Relaxed surfaces of GaYS2 (R-3m)

Miller indices refer to the conventional cell with roughly a = 4.0 Å, c = 20.3 Å. A slab's termination, or an adsorbate's site, needn't be the most stable one. Unless it was free, the lattice is the bulk crystal's, which may come from another functional.

A (0001) slab (4 Ga, 8 S and 4 Y atoms), relaxed in r2SCAN with the first 6 atoms held:
16
Lattice="3.9699 0 0 0 6.8761 0 0 0 29.3493" pbc="T T F"
S 0 0 12.681
S 1.985 3.438 12.681
Ga 0 2.292 14.675
Ga 1.985 5.73 14.675
S 1.985 1.146 16.668
S 0 4.584 16.668
Ga 0 0.18 8.058
S 1.985 5.802 9.617
S 0 2.234 9.673
Y 0 4.569 11.133
Y 1.985 1.158 11.189
Y 1.985 3.453 18.216
Y 0 6.865 18.161
S 0 2.22 19.733
S 1.985 5.788 19.676
Ga 1.985 0.966 21.291

A (10-11) slab (10 Ga, 20 S and 10 Y atoms), relaxed in r2SCAN:
40
Lattice="7.3891 0 0 2.1329 7.648 0 0 0 32.2659" pbc="T T F"
Ga 2.977 7.524 7.428
S 2.843 1.119 8.241
S 3.738 5.257 8.554
Y 4.573 2.817 9.439
Y 5.859 6.594 9.472
S 5.852 0.526 10.218
S 6.854 4.137 10.168
Ga 0.779 1.851 10.88
Ga 2.421 5.588 10.895
S 3.682 3.132 11.888
S 4.79 6.868 11.855
Y 5.911 4.533 12.742
Y 4.776 0.724 12.753
S 6.944 2.154 13.616
S 7.995 6.043 13.66
Ga 2.233 3.505 14.442
Ga 3.064 7.362 14.432
S 3.679 1.055 15.235
S 4.752 4.839 15.231
Y 5.827 2.496 16.133
Y 6.894 6.32 16.133
S 6.903 0.154 17.035
S 7.975 3.937 17.031
Ga 2.033 1.487 17.824
Ga 3.335 5.278 17.834
S 5.792 6.597 18.606
S 4.711 2.838 18.65
Y 5.744 0.459 19.524
Y 6.879 4.268 19.513
S 0.584 1.861 20.378
S 1.609 5.772 20.411
Ga 3.486 3.142 21.386
Ga 3.977 7.052 21.371
S 5.803 4.466 22.048
S 4.801 0.855 22.098
Y 7.082 2.175 22.827
Y 7.929 6.047 22.794
S 2.661 7.383 23.712
S 1.423 3.874 24.025
Ga 3.422 5.116 24.838

A (10-14) slab (5 Ga, 10 S and 5 Y atoms), relaxed in r2SCAN:
20
Lattice="3.9699 0 0 0 8.3881 0 0 0 27.0762" pbc="T T F"
S 0 0.331 7.845
Ga 1.985 2.785 7.814
S 0 5.007 7.896
Y 1.985 6.863 7.983
Y 0 0.552 10.578
Ga 0 4.799 10.584
S 1.985 6.999 10.578
S 1.985 2.426 10.685
S 0 0.456 13.285
Y 1.985 2.315 13.538
Ga 1.985 6.509 13.538
S 0 4.175 13.791
S 1.985 2.204 16.391
Y 0 4.078 16.499
S 1.985 6.019 16.498
Ga 0 8.219 16.492
Y 1.985 6.155 19.093
S 0 4.299 19.232
S 0 8.011 19.18
Ga 1.985 1.845 19.262
